Relaxed structures: F-43m BAs(110) on F-43m GaSb(110)

3 cells of BAs(110) on 2 of GaSb(110), with [1-1-2] along [001]; the film is strained by +4.3% and +4.3% in the plane and −1.0% along its normal. The learned potential PET-MAD placed the film on the substrate, for up to three pairs of terminations. DFT then relaxed up to 6 Å on each side of the interface, with the rest of the substrate held and the rest of the film rigid, and the same atoms of each slab alone.

The strained slab of F-43m BAs(110) alone (42 As and 42 B atoms), relaxed in r2SCAN+rVV10:
84
Lattice="0 6.1097 0 -8.6404 0 0 0 0 35.84" pbc="T T F"
As -4.891 1.702 6.988
As -2.01 3.738 6.988
As -7.77 5.775 6.987
B -2.882 1.916 7.494
B -0.002 3.953 7.494
B -5.761 5.989 7.492
As -1.967 0.623 8.716
B -8.487 0.68 8.721
As -7.727 2.659 8.716
B -5.607 2.716 8.722
As -4.846 4.695 8.714
B -2.727 4.753 8.722
As -4.885 1.692 10.39
B -2.738 1.714 10.394
As -2.004 3.73 10.39
B -8.498 3.75 10.394
As -7.765 5.766 10.389
B -5.618 5.785 10.393
B -8.493 0.684 12.062
As -2.003 0.672 12.062
As -7.763 2.709 12.062
B -5.612 2.721 12.062
As -4.883 4.746 12.062
B -2.732 4.758 12.062
As -4.883 1.691 13.736
B -2.732 1.703 13.736
B -8.493 3.739 13.736
As -2.003 3.727 13.736
As -7.763 5.764 13.736
B -5.612 5.776 13.736
B -8.493 0.684 15.41
As -2.003 0.672 15.41
As -7.763 2.709 15.41
B -5.612 2.721 15.41
As -4.883 4.746 15.41
B -2.732 4.758 15.41
As -4.883 1.691 17.083
B -2.732 1.703 17.083
B -8.493 3.739 17.083
As -2.003 3.727 17.083
As -7.763 5.764 17.083
B -5.612 5.776 17.083
B -8.493 0.684 18.757
As -2.003 0.672 18.757
As -7.763 2.709 18.757
B -5.612 2.721 18.757
As -4.883 4.746 18.757
B -2.732 4.758 18.757
As -4.883 1.691 20.43
B -2.732 1.703 20.43
B -8.493 3.739 20.43
As -2.003 3.727 20.43
As -7.763 5.764 20.43
B -5.612 5.776 20.43
B -8.493 0.684 22.104
As -2.003 0.672 22.104
As -7.763 2.709 22.104
B -5.612 2.721 22.104
As -4.883 4.746 22.104
B -2.732 4.758 22.104
As -4.883 1.691 23.777
B -2.732 1.703 23.777
B -8.493 3.739 23.777
As -2.003 3.727 23.777
As -7.763 5.764 23.777
B -5.612 5.776 23.777
B -8.501 0.691 25.448
As -2.011 0.677 25.448
As -7.771 2.713 25.448
B -5.621 2.728 25.448
As -4.891 4.75 25.448
B -2.741 4.764 25.448
As -4.852 1.638 27.134
B -2.734 1.699 27.129
B -8.494 3.736 27.129
As -1.972 3.674 27.134
As -7.732 5.711 27.134
B -5.614 5.773 27.129
B -0.001 0.884 28.366
B -5.762 2.92 28.366
B -2.882 4.957 28.366
As -2.01 0.672 28.85
As -7.771 2.709 28.85
As -4.891 4.745 28.85
